Relaxed surfaces of NiSnO3 (R-3)

Miller indices refer to the conventional cell with roughly a = 5.3 Å, c = 14.2 Å. A slab's termination, or an adsorbate's site, needn't be the most stable one. Unless it was free, the lattice is the bulk crystal's, which may come from another functional.

A (0001) slab with OH added as an adsorbate (1 H, 4 Ni, 13 O and 4 Sn atoms, net moment 1 μB), relaxed in r2SCAN+U with the first 6 atoms held:
22
Lattice="5.257 0 0 -2.6285 4.5527 0 0 0 23.0535" pbc="T T F"
Ni -0.001 3.034 6.379
O 1.645 0.033 6.797
O 4.407 1.408 6.801
O 1.832 3.112 6.801
Sn 2.628 1.518 7.744
Sn 0 0 8.099
O 3.462 0.145 9.092
O 1.02 1.484 9.094
O 3.405 2.928 9.091
Ni 0 3.04 9.978
Ni 2.626 1.515 10.58
O 1.594 3.075 11.439
O -0.824 4.39 11.443
O -0.775 1.626 11.464
Sn -2.622 4.548 12.411
Sn 0.002 3.022 12.826
O 0.927 1.43 13.683
O 3.436 3.13 13.704
O 0.973 4.541 13.727
Ni 2.693 1.526 14.39
H 4.454 0.834 15.693
O 3.832 1.572 15.768

A (0001) slab with OH added as an adsorbate (1 H, 4 Ni, 13 O and 4 Sn atoms, net moment 1 μB), relaxed in r2SCAN+U with the first 6 atoms held:
22
Lattice="5.257 0 0 -2.6285 4.5527 0 0 0 23.0535" pbc="T T F"
Ni -0.001 3.034 6.379
O 1.645 0.033 6.797
O 4.407 1.408 6.801
O 1.832 3.112 6.801
Sn 2.628 1.518 7.744
Sn 0 0 8.099
O 3.461 0.143 9.093
O 1.02 1.485 9.092
O 3.406 2.928 9.09
Ni -0.001 3.036 9.975
Ni 2.631 1.518 10.578
O -0.837 4.403 11.45
O -0.763 1.634 11.453
O 1.607 3.075 11.45
Sn -0.002 0.004 12.436
Sn 0.006 3.043 12.811
O 3.59 0.022 13.715
O 0.86 1.434 13.71
O 3.458 3.095 13.715
Ni 2.614 1.552 14.381
O 2.718 1.38 16.144
H 3.284 0.63 16.373

A (0001) slab with O added as an adsorbate (4 Ni, 13 O and 4 Sn atoms), relaxed in r2SCAN+U with the first 6 atoms held:
21
Lattice="5.257 0 0 -2.6285 4.5527 0 0 0 23.0535" pbc="T T F"
Ni -0.001 3.034 6.379
O 1.645 0.033 6.797
O 4.407 1.408 6.801
O 1.832 3.112 6.801
Sn 2.628 1.518 7.744
Sn 0 0 8.099
O 3.461 0.142 9.094
O 1.021 1.483 9.097
O 3.41 2.928 9.083
Ni -0.004 3.041 9.978
Ni 2.637 1.51 10.576
O 1.657 3.077 11.442
O -0.771 1.663 11.456
O -0.821 4.379 11.473
Sn 0 0.045 12.427
Sn 0.094 3.019 12.817
O 0.833 1.39 13.723
O 3.476 3.062 13.699
O 1.005 4.503 13.739
Ni 2.628 1.436 14.481
O 3.386 3.045 15.185

A (0001) slab with O added as an adsorbate (4 Ni, 13 O and 4 Sn atoms), relaxed in r2SCAN+U with the first 6 atoms held:
21
Lattice="5.257 0 0 -2.6285 4.5527 0 0 0 23.0535" pbc="T T F"
Ni -0.001 3.034 6.379
O 1.645 0.033 6.797
O 4.407 1.408 6.801
O 1.832 3.112 6.801
Sn 2.628 1.518 7.744
Sn 0 0 8.099
O 3.463 0.147 9.095
O 1.021 1.483 9.094
O 3.407 2.928 9.088
Ni 0.001 3.041 9.982
Ni 2.624 1.508 10.577
O 1.6 3.065 11.436
O -0.825 4.37 11.437
O -0.774 1.614 11.468
Sn -2.619 4.537 12.415
Sn 0.011 3.011 12.822
O 0.955 1.42 13.659
O 3.448 3.117 13.713
O 0.978 4.529 13.718
Ni 2.689 1.515 14.379
O 3.859 1.522 15.644

A (0001) slab with O added as an adsorbate (4 Ni, 13 O and 4 Sn atoms, net moment 2 μB), relaxed in r2SCAN+U with the first 6 atoms held:
21
Lattice="5.257 0 0 -2.6285 4.5527 0 0 0 23.0535" pbc="T T F"
Ni -0.001 3.034 6.379
O 1.645 0.033 6.797
O 4.407 1.408 6.801
O 1.832 3.112 6.801
Sn 2.628 1.518 7.744
Sn 0 0 8.099
O 3.461 0.142 9.092
O 1.02 1.485 9.091
O 3.405 2.928 9.092
Ni 0 3.035 9.976
Ni 2.629 1.517 10.577
O -0.834 4.407 11.448
O -0.765 1.62 11.453
O 1.592 3.072 11.454
Sn 2.629 4.544 12.436
Sn -0.012 3.034 12.811
O 3.59 0.027 13.715
O 0.844 1.453 13.727
O 3.448 3.11 13.706
Ni 2.595 1.466 14.384
O 2.818 1.896 16.041

A (0001) slab with O2H added as an adsorbate (1 H, 4 Ni, 14 O and 4 Sn atoms, net moment 1 μB), relaxed in r2SCAN+U with the first 6 atoms held:
23
Lattice="5.257 0 0 -2.6285 4.5527 0 0 0 23.0535" pbc="T T F"
Ni -0.001 3.034 6.379
O 1.645 0.033 6.797
O 4.407 1.408 6.801
O 1.832 3.112 6.801
Sn 2.628 1.518 7.744
Sn 0 0 8.099
O 3.461 0.142 9.091
O 1.019 1.484 9.094
O 3.405 2.929 9.093
Ni 0.002 3.037 9.979
Ni 2.627 1.517 10.576
O -0.784 1.617 11.458
O 1.592 3.069 11.456
O -0.817 4.405 11.457
Sn -2.621 4.544 12.424
Sn -0.016 3.023 12.82
O 0.796 1.432 13.731
O -1.795 3.161 13.745
O 0.999 4.504 13.784
Ni 2.59 1.534 14.374
H 1.64 4.515 15.139
O 4.415 0.355 16.099
O 3.648 1.428 16.063

A (0001) slab with O2H added as an adsorbate (1 H, 4 Ni, 14 O and 4 Sn atoms, net moment 1 μB), relaxed in r2SCAN+U with the first 6 atoms held:
23
Lattice="5.257 0 0 -2.6285 4.5527 0 0 0 23.0535" pbc="T T F"
Ni -0.001 3.034 6.379
O 1.645 0.033 6.797
O 4.407 1.408 6.801
O 1.832 3.112 6.801
Sn 2.628 1.518 7.744
Sn 0 0 8.099
O 3.46 0.141 9.091
O 1.02 1.485 9.092
O 3.406 2.928 9.089
Ni -0.001 3.036 9.978
Ni 2.627 1.516 10.583
O -0.772 1.624 11.45
O 1.602 3.072 11.45
O -0.837 4.407 11.456
Sn 5.252 0 12.445
Sn -0.001 3.033 12.807
O 0.807 1.435 13.742
O 3.449 3.097 13.712
O 0.968 4.54 13.735
Ni 2.616 1.506 14.325
O 2.2 1.25 16.214
O 3.389 1.238 16.891
H 3.528 2.17 17.14

A (0001) slab with O2H added as an adsorbate (1 H, 4 Ni, 14 O and 4 Sn atoms, net moment 1 μB), relaxed in r2SCAN+U with the first 6 atoms held:
23
Lattice="5.257 0 0 -2.6285 4.5527 0 0 0 23.0535" pbc="T T F"
Ni -0.001 3.034 6.379
O 1.645 0.033 6.797
O 4.407 1.408 6.801
O 1.832 3.112 6.801
Sn 2.628 1.518 7.744
Sn 0 0 8.099
O 3.463 0.141 9.095
O 1.019 1.485 9.094
O 3.405 2.928 9.088
Ni -0.005 3.037 9.98
Ni 2.636 1.513 10.574
O -0.821 4.396 11.448
O -0.773 1.653 11.455
O 1.64 3.058 11.478
Sn 0.012 0.02 12.426
Sn 0.031 3.031 12.821
O 3.599 0.011 13.705
O 0.749 1.399 13.76
O -1.714 3.209 13.816
Ni 2.616 1.513 14.31
H -2.011 3.685 15.125
O 2.192 2.42 15.963
O 2.772 3.596 16.084

A (0001) slab with O2H added as an adsorbate (1 H, 4 Ni, 14 O and 4 Sn atoms, net moment 1 μB), relaxed in r2SCAN+U with the first 6 atoms held:
23
Lattice="5.257 0 0 -2.6285 4.5527 0 0 0 23.0535" pbc="T T F"
Ni -0.001 3.034 6.379
O 1.645 0.033 6.797
O 4.407 1.408 6.801
O 1.832 3.112 6.801
Sn 2.628 1.518 7.744
Sn 0 0 8.099
O 3.462 0.142 9.093
O 1.019 1.484 9.094
O 3.407 2.929 9.088
Ni -0.001 3.038 9.98
Ni 2.63 1.516 10.575
O -0.781 1.644 11.46
O 1.621 3.067 11.458
O -0.822 4.398 11.456
Sn 0.006 0.013 12.424
Sn 0.02 3.03 12.819
O 0.796 1.424 13.741
O 0.993 4.529 13.733
O -1.772 3.167 13.781
Ni 2.637 1.479 14.372
H -2.075 3.698 15.152
O 2.202 2.436 16.061
O 2.786 3.619 16.117

A (0001) slab with O2H added as an adsorbate (1 H, 4 Ni, 14 O and 4 Sn atoms, net moment 1 μB), relaxed in r2SCAN+U with the first 6 atoms held:
23
Lattice="5.257 0 0 -2.6285 4.5527 0 0 0 23.0535" pbc="T T F"
Ni -0.001 3.034 6.379
O 1.645 0.033 6.797
O 4.407 1.408 6.801
O 1.832 3.112 6.801
Sn 2.628 1.518 7.744
Sn 0 0 8.099
O 3.462 0.142 9.094
O 1.019 1.484 9.094
O 3.407 2.929 9.088
Ni -0.001 3.038 9.98
Ni 2.63 1.516 10.575
O -0.78 1.645 11.461
O 1.621 3.067 11.458
O -0.823 4.397 11.456
Sn 0.006 0.013 12.422
Sn 0.02 3.03 12.821
O 0.802 1.423 13.742
O 0.992 4.531 13.728
O -1.772 3.169 13.785
Ni 2.637 1.48 14.382
H -2.109 3.729 15.126
O 2.257 2.452 16.11
O 2.716 3.688 16.083

A (0001) slab (4 Ni, 12 O and 4 Sn atoms), relaxed in r2SCAN+U with the first 6 atoms held:
20
Lattice="5.257 0 0 -2.6285 4.5527 0 0 0 23.0535" pbc="T T F"
Ni -0.001 3.034 6.379
O 1.645 0.033 6.797
O 4.407 1.408 6.801
O 1.832 3.112 6.801
Sn 2.628 1.518 7.744
Sn 0 0 8.099
O 3.461 0.141 9.092
O 1.019 1.486 9.092
O 3.407 2.928 9.09
Ni 0 3.036 9.976
Ni 2.629 1.517 10.574
O -0.778 1.625 11.461
O 1.61 3.068 11.459
O -0.832 4.412 11.459
Sn 0.001 0.001 12.452
Sn 0.001 3.036 12.807
O 0.797 1.442 13.752
O -1.778 3.145 13.751
O 0.985 4.521 13.755
Ni 2.63 1.519 14.173
